Relaxed structures: P63/mmc Mg(0001) on Pm-3m CoGa(110)

5 cells of Mg(0001) on 4 of CoGa(110), with [1-100] along [001]; the film is strained by +4.2% and +2.1% in the plane and −1.5% along its normal. The learned potential PET-MAD placed the film on the substrate, for up to three pairs of terminations. DFT then relaxed up to 6 Å on each side of the interface, with the rest of the substrate held and the rest of the film rigid, and the same atoms of each slab alone.

The interface (Co24Ga24Mg25), relaxed in r2SCAN+rVV10:
73
Lattice="-5.6716 0 0 -2.8358 -8.0208 0 0 0 35.84" pbc="T T F"
Ga -4.256 -4.01 6.572
Ga -1.42 -4.01 6.572
Ga -4.256 0.001 6.572
Ga -1.42 0.001 6.572
Co -5.672 -6.016 6.858
Co -2.837 -6.016 6.858
Co -5.672 -2.005 6.858
Co -2.837 -2.005 6.858
Ga -7.09 -6.017 8.747
Ga -4.254 -6.017 8.747
Ga -4.254 -2.007 8.747
Ga -1.419 -2.007 8.747
Co -5.673 -4.013 8.781
Co -2.837 -4.013 8.781
Co -2.837 -0.003 8.781
Co -0.001 -0.003 8.781
Ga -4.254 -4.01 10.739
Ga -1.418 -4.01 10.739
Ga -4.254 0 10.739
Ga -1.418 0 10.739
Co -5.671 -6.016 10.761
Co -2.835 -6.016 10.761
Co -5.671 -2.006 10.761
Co -2.835 -2.006 10.761
Ga -7.091 -6.016 12.745
Ga -4.249 -6.016 12.734
Ga -4.253 -2.007 12.743
Ga -1.418 -2.004 12.744
Co -5.669 -4.011 12.753
Co -2.838 -4.009 12.755
Co -2.834 0 12.753
Co -0.002 -0.001 12.754
Co -5.651 -6.017 14.694
Co -2.85 -6.015 14.718
Co -5.67 -2.003 14.713
Co -2.837 -2.009 14.717
Ga -4.248 -8.017 14.8
Ga -4.248 -4.015 14.803
Ga -1.429 -4.006 14.773
Ga -4.263 -0.005 14.775
Ga -7.034 -6.02 16.656
Ga -1.398 -1.954 16.741
Co -8.482 -7.983 16.825
Ga -4.271 -6.013 16.825
Co -5.713 -3.993 16.75
Co -2.811 -4.042 16.834
Ga -4.246 -2.057 16.752
Co -2.87 -0.026 16.755
Mg -4.449 -7.784 19.022
Mg -4.475 -4.196 19.018
Mg -1.635 -3.013 19.132
Mg -4.443 -0.893 19.116
Mg -7.591 -5.954 19.157
Mg -5.529 -5.966 21.535
Mg -5.5 -2.713 21.617
Mg -2.665 -1.188 21.628
Mg -2.698 -7.55 21.69
Mg -2.703 -4.371 21.697
Mg -4.545 -7.575 24.194
Mg -7.38 -5.971 24.194
Mg -4.545 -4.367 24.194
Mg -1.709 -2.763 24.194
Mg -4.545 -1.159 24.194
Mg -8.34 -7.58 26.77
Mg -5.505 -5.976 26.77
Mg -2.669 -4.372 26.77
Mg -5.505 -2.768 26.77
Mg -2.669 -1.163 26.77
Mg -4.543 -7.577 29.348
Mg -7.379 -5.973 29.348
Mg -4.543 -4.368 29.348
Mg -1.708 -2.764 29.348
Mg -4.543 -1.16 29.348

The strained slab of P63/mmc Mg(0001) alone (Mg25), relaxed in r2SCAN+rVV10:
25
Lattice="-5.6716 0 0 -2.8358 -8.0208 0 0 0 24" pbc="T T F"
Mg -4.557 -7.574 6.819
Mg -7.393 -5.969 6.819
Mg -4.557 -4.365 6.82
Mg -1.721 -2.761 6.819
Mg -4.556 -1.157 6.819
Mg -2.683 -7.572 9.439
Mg -5.519 -5.968 9.439
Mg -2.683 -4.364 9.44
Mg -5.519 -2.76 9.44
Mg -2.683 -1.156 9.44
Mg -4.551 -7.574 11.986
Mg -7.387 -5.97 11.986
Mg -4.551 -4.365 11.986
Mg -1.715 -2.761 11.986
Mg -4.551 -1.157 11.986
Mg -8.347 -7.578 14.562
Mg -5.511 -5.974 14.562
Mg -2.675 -4.37 14.562
Mg -5.511 -2.766 14.562
Mg -2.675 -1.162 14.562
Mg -4.55 -7.575 17.14
Mg -7.386 -5.971 17.14
Mg -4.55 -4.367 17.14
Mg -1.714 -2.763 17.14
Mg -4.55 -1.158 17.14
